Relaxed surfaces of MgNiO2 (P4/mmm)

Miller indices refer to the conventional cell with roughly a = 3.0 Å, c = 4.2 Å. A slab's termination, or an adsorbate's site, needn't be the most stable one. Unless it was free, the lattice is the bulk crystal's, which may come from another functional.

A (001) slab (6 Mg, 6 Ni and 12 O atoms), relaxed in r2SCAN with the first 8 atoms held:
24
Lattice="2.9566 0 0 0 5.9079 0 0 0 24.746" pbc="T T F"
O 0 0 11.33
Ni 1.478 1.477 11.33
O 0 2.954 11.33
Ni 1.478 4.431 11.33
Mg 0 0 13.416
O 1.478 1.477 13.416
Mg 0 2.954 13.416
O 1.478 4.431 13.416
O 0 0 7.172
Ni 1.478 1.477 7.185
O 0 2.954 7.172
Ni 1.478 4.431 7.185
Mg 0 0 9.238
Mg 0 2.954 9.238
O 1.478 1.477 9.256
O 1.478 4.431 9.256
O 0 0 15.492
Ni 1.478 1.477 15.51
O 0 2.954 15.492
Ni 1.478 4.431 15.51
Mg 0 0 17.538
Mg 0 2.954 17.538
O 1.478 1.477 17.617
O 1.478 4.431 17.617

A (110) slab (10 Mg, 10 Ni and 20 O atoms), relaxed in r2SCAN:
40
Lattice="5.9042 0 0 0.0128 5.9042 0 0 0 22.6789" pbc="T T F"
Mg 0 0 7.183
Ni 2.956 0.003 7.201
O 1.479 1.476 7.157
O 4.433 1.477 7.153
Ni 0.01 2.956 7.201
Mg 2.959 2.953 7.183
O 1.487 4.43 7.153
O 4.438 4.428 7.157
Mg 1.478 1.474 9.248
Ni 4.429 1.474 9.237
Ni 1.484 4.426 9.237
Mg 4.436 4.426 9.248
O 5.908 2.949 9.255
O 2.957 2.95 9.258
O 2.962 5.901 9.255
O 5.915 5.903 9.258
O 1.477 1.473 11.339
O 4.429 1.473 11.339
Mg 2.956 2.949 11.339
Ni 5.908 2.949 11.339
O 1.483 4.426 11.339
O 4.435 4.426 11.339
Ni 2.962 5.902 11.339
Mg 5.914 5.902 11.339
Mg 1.476 1.472 13.431
Ni 4.428 1.473 13.442
O 2.955 2.948 13.42
O 5.908 2.95 13.424
Ni 1.482 4.425 13.442
Mg 4.434 4.425 13.431
O 2.962 5.902 13.424
O 5.913 5.901 13.42
O 1.474 1.47 15.522
O 4.425 1.469 15.526
Mg 2.953 2.946 15.496
Ni 5.902 2.943 15.478
O 1.479 4.421 15.526
O 4.432 4.423 15.522
Ni 2.956 5.895 15.478
Mg 5.911 5.898 15.496
